Relaxed crystal structures

In4SnSe8 (R3m), relaxed in r2SCAN+rVV10:
{"group": "R3m", "cell": {"a": 7.906, "c": 19.347}, "sites": [["In", "3a", 0, 0, 0], ["In", "9b", 0.152, 0.848, 0.4665], ["Sn", "3a", 0, 0, 0.6205], ["Se", "3a", 0, 0, 0.3804], ["Se", "3a", 0, 0, 0.8664], ["Se", "9b", 0.1546, 0.8454, 0.716], ["Se", "9b", 0.1677, 0.8323, 0.2166]]}

In4SnSe8 (R3m), relaxed in r2SCANh:
{"group": "R3m", "cell": {"a": 7.935, "c": 19.421}, "sites": [["In", "3a", 0, 0, 0], ["In", "9b", 0.1522, 0.8478, 0.4665], ["Sn", "3a", 0, 0, 0.6201], ["Se", "3a", 0, 0, 0.3818], ["Se", "3a", 0, 0, 0.8665], ["Se", "9b", 0.1545, 0.8455, 0.7157], ["Se", "9b", 0.1695, 0.8305, 0.2163]]}

In2TeSe4 (I4/m), relaxed in r2SCAN+rVV10:
{"group": "I4/m", "cell": {"a": 7.566, "c": 6.965}, "sites": [["In", "4d", 0, 0.5, 0.25], ["Te", "2a", 0, 0, 0], ["Se", "8h", 0.1891, 0.3236, 0]]}

InAsSe (P21/m), relaxed in r2SCAN+rVV10:
{"group": "P2_1/m", "cell": {"a": 4.814, "b": 3.923, "c": 8.604, "beta": 106.21}, "sites": [["In", "2e", 0.0016, 0.25, 0.3214], ["As", "2e", 0.1687, 0.25, 0.0576], ["Se", "2e", 0.3338, 0.25, 0.6306]]}

InAsSe (Cmcm), relaxed in r2SCAN+rVV10:
{"group": "Cmcm", "cell": {"a": 4.39, "b": 19.584, "c": 4.037}, "sites": [["As", "4c", 0, 0.0377, 0.25], ["In", "4c", 0, 0.618, 0.25], ["Se", "4c", 0, 0.3051, 0.25]]}
